Relaxed surfaces of Te4CaBi (P-3m1)

Miller indices refer to the conventional cell with roughly a = 4.4 Å, c = 24.8 Å. A slab's termination, or an adsorbate's site, needn't be the most stable one. Unless it was free, the lattice is the bulk crystal's, which may come from another functional.

A (0001) slab (2 Bi, 2 Ca and 8 Te atoms), relaxed in r2SCAN with the first 6 atoms held:
12
Lattice="4.4153 0 0 -2.2077 3.8238 0 0 0 36.672" pbc="T T F"
Te 2.208 1.275 14.098
Bi 0 0 15.792
Te 0 2.549 17.88
Ca 2.208 1.275 19.76
Te 0 0 21.63
Ca 0 2.549 23.501
Te 2.208 1.275 7.698
Te 0 0 9.402
Te 0 2.549 11.14
Te 2.208 1.275 25.373
Bi 0 0 27.46
Te 0 2.549 29.145

A (01-13) slab (12 Bi, 12 Ca and 48 Te atoms), relaxed in r2SCAN with the first 26 atoms held:
72
Lattice="8.8306 0 0 -2.2077 27.3243 0 0 0 25.4314" pbc="T T F"
Te 2.208 12.859 10.98
Te 6.623 12.859 10.98
Te 2.208 18.348 11.25
Te 6.623 18.348 11.25
Te 0 14.956 11.415
Te 4.415 14.956 11.415
Bi 0 20.42 11.696
Bi 4.415 20.42 11.696
Te 2.208 22.85 11.977
Te 6.623 22.85 11.977
Ca 0 25.092 12.344
Ca 4.415 25.092 12.344
Te 0 0 12.716
Te 4.415 0 12.716
Ca 2.208 2.233 13.087
Ca 6.623 2.233 13.087
Te 0 4.474 13.455
Te 4.415 4.474 13.455
Bi 2.208 6.904 13.735
Bi 6.623 6.904 13.735
Te 2.208 12.368 14.016
Te 6.623 12.368 14.016
Te 0 8.976 14.181
Te 4.415 8.976 14.181
Te 0 14.465 14.451
Te 4.415 14.465 14.451
Te 4.406 16.653 7.794
Te 0.003 11.907 7.867
Te -0.001 16.642 7.91
Te 2.242 13.498 8.041
Te 6.604 13.469 7.992
Bi 6.633 18.528 8.262
Bi 2.189 18.589 8.287
Te -0.004 21.247 8.67
Te 4.416 21.254 8.682
Ca 2.207 23.407 8.851
Ca 6.621 23.408 8.851
Te -0.001 25.631 9.131
Te 4.415 25.632 9.13
Ca 0 0.48 9.669
Ca 4.416 0.479 9.669
Te 2.209 2.691 9.913
Te 6.622 2.69 9.912
Bi 4.409 5.048 10.521
Bi -0.002 5.062 10.524
Te 0.018 10.734 10.543
Te 2.212 7.144 10.582
Te 6.618 7.148 10.591
Te 4.383 10.871 10.703
Te 2.24 16.453 14.728
Te 0.005 20.177 14.841
Te 4.411 20.18 14.849
Te 6.605 16.59 14.889
Bi 2.214 22.276 14.91
Bi 6.625 22.262 14.908
Te 0.001 24.634 15.519
Te 4.414 24.633 15.519
Ca 2.207 26.845 15.762
Ca 6.623 26.845 15.762
Te 2.208 1.692 16.301
Te 6.624 1.694 16.301
Ca 0.002 3.916 16.58
Ca 4.416 3.917 16.581
Te 2.207 6.07 16.749
Te 6.627 6.078 16.761
Bi 4.434 8.735 17.145
Bi -0.01 8.796 17.169
Te 4.381 13.826 17.39
Te 0.019 13.856 17.44
Te 6.624 10.682 17.521
Te 2.217 10.672 17.637
Te 6.62 15.417 17.565

A (01-14) slab (8 Bi, 8 Ca and 32 Te atoms), relaxed in r2SCAN with the first 24 atoms held:
48
Lattice="4.4153 0 0 0 29.137 0 0 0 25.5551" pbc="T T F"
Te 2.208 18.043 10.765
Te 2.208 22.599 10.949
Te 0 10.428 10.968
Bi 0 20.153 10.96
Ca 0 24.869 11.047
Te 2.208 12.561 11.15
Te 2.208 27.13 11.15
Ca 0 0.254 11.253
Bi 0 4.969 11.34
Te 0 14.695 11.332
Te 2.208 2.523 11.351
Te 2.208 7.08 11.536
Te 0 20.05 14.019
Te 2.208 12.435 14.223
Bi 2.208 22.161 14.215
Te 0 24.607 14.204
Ca 2.208 26.876 14.302
Te 0 0 14.405
Te 0 14.568 14.405
Ca 2.208 2.261 14.508
Te 0 4.53 14.606
Bi 2.208 6.976 14.595
Te 2.208 16.702 14.587
Te 0 9.087 14.791
Te 0 15.956 7.579
Te 2.208 8.549 7.786
Bi 2.208 17.898 7.771
Te 0 20.575 7.79
Ca 2.208 22.725 7.842
Te 0 25.031 7.815
Ca 2.208 27.209 8.049
Te 0 0.349 8.06
Te 0 10.5 8.132
Te 2.208 12.74 8.21
Te 0 4.875 8.286
Bi 2.208 2.749 8.391
Bi 0 24.38 17.164
Te 0 14.39 17.345
Te 2.208 22.255 17.269
Te 2.208 16.629 17.423
Te 2.208 26.781 17.495
Ca 0 29.058 17.506
Te 2.208 2.099 17.74
Ca 0 4.405 17.713
Te 2.208 6.555 17.765
Bi 0 9.231 17.784
Te 0 18.58 17.769
Te 2.208 11.174 17.976

A (01-12) slab (6 Bi, 6 Ca and 24 Te atoms), relaxed in r2SCAN:
36
Lattice="4.4153 0 0 0 25.9521 0 0 0 27.633" pbc="T T F"
Te 0 16.978 7.769
Bi 2.208 18.794 8.451
Te 0 21.482 8.997
Te 0 11.457 9.436
Ca 2.208 23.599 9.633
Te 0 25.765 10.114
Te 2.208 13.192 10.319
Ca 2.208 1.952 10.825
Te 0 15.325 11.086
Te 0 4.122 11.28
Te 2.208 18.299 11.426
Bi 0 20.349 11.858
Bi 2.208 6.467 12.163
Te 0 8.489 12.613
Te 2.208 22.742 12.703
Te 2.208 12.13 12.972
Ca 0 24.943 13.29
Te 2.208 1.127 13.816
Te 0 14.103 13.816
Ca 0 3.263 14.343
Te 2.208 16.075 14.661
Te 2.208 5.464 14.93
Te 0 19.717 15.02
Bi 2.208 21.738 15.47
Bi 0 7.857 15.775
Te 2.208 9.906 16.207
Te 0 24.084 16.353
Te 0 12.881 16.547
Ca 2.208 0.302 16.808
Te 2.208 15.014 17.314
Te 0 2.441 17.519
Ca 2.208 4.607 18
Te 0 16.749 18.197
Te 0 6.723 18.636
Bi 2.208 9.411 19.182
Te 0 11.227 19.864
